Relaxed crystal structures

Y2Cu2S3 (R-3m), relaxed in r2SCAN:
{"group": "R-3m", "cell": {"a": 3.875, "c": 29.107}, "sites": [["S", "3a", 0, 0, 0], ["Cu", "6c", 0, 0, 0.1356], ["S", "6c", 0, 0, 0.2198], ["Y", "6c", 0, 0, 0.3854]]}

CuZrS2 (P3m1), relaxed in r2SCAN:
{"group": "P3m1", "cell": {"a": 3.662, "c": 6.236}, "sites": [["Zr", "1a", 0, 0, 0], ["S", "1b", "1/3", "2/3", 0.2642], ["S", "1c", "2/3", "1/3", 0.7628], ["Cu", "1c", "2/3", "1/3", 0.4016]]}

Cu2Sc3S3 (I4/mmm), relaxed in r2SCAN:
{"group": "I4/mmm", "cell": {"a": 3.615, "c": 20.803}, "sites": [["Sc", "2a", 0, 0, 0], ["S", "2b", 0, 0, 0.5], ["S", "4e", 0, 0, 0.1227], ["Sc", "4e", 0, 0, 0.3627], ["Cu", "4d", 0, 0.5, 0.25]]}

Cu3Sc5S4 (R-3m), relaxed in r2SCAN:
{"group": "R-3m", "cell": {"a": 3.676, "c": 53.061}, "sites": [["Sc", "3a", 0, 0, 0], ["Sc", "6c", 0, 0, 0.2766], ["Sc", "6c", 0, 0, 0.4477], ["S", "6c", 0, 0, 0.3617], ["S", "6c", 0, 0, 0.0854], ["Cu", "6c", 0, 0, 0.1859], ["Cu", "3b", 0, 0, 0.5]]}

LaCuS2 (P3m1), relaxed in r2SCAN:
{"group": "P3m1", "cell": {"a": 4.104, "c": 6.241}, "sites": [["La", "1a", 0, 0, 0], ["S", "1b", "1/3", "2/3", 0.2837], ["S", "1c", "2/3", "1/3", 0.7581], ["Cu", "1c", "2/3", "1/3", 0.3922]]}

YCuS2 (P3m1), relaxed in r2SCANh:
{"group": "P3m1", "cell": {"a": 3.917, "c": 6.124}, "sites": [["Y", "1a", 0, 0, 0], ["S", "1b", "1/3", "2/3", 0.2707], ["S", "1c", "2/3", "1/3", 0.7676], ["Cu", "1c", "2/3", "1/3", 0.394]]}
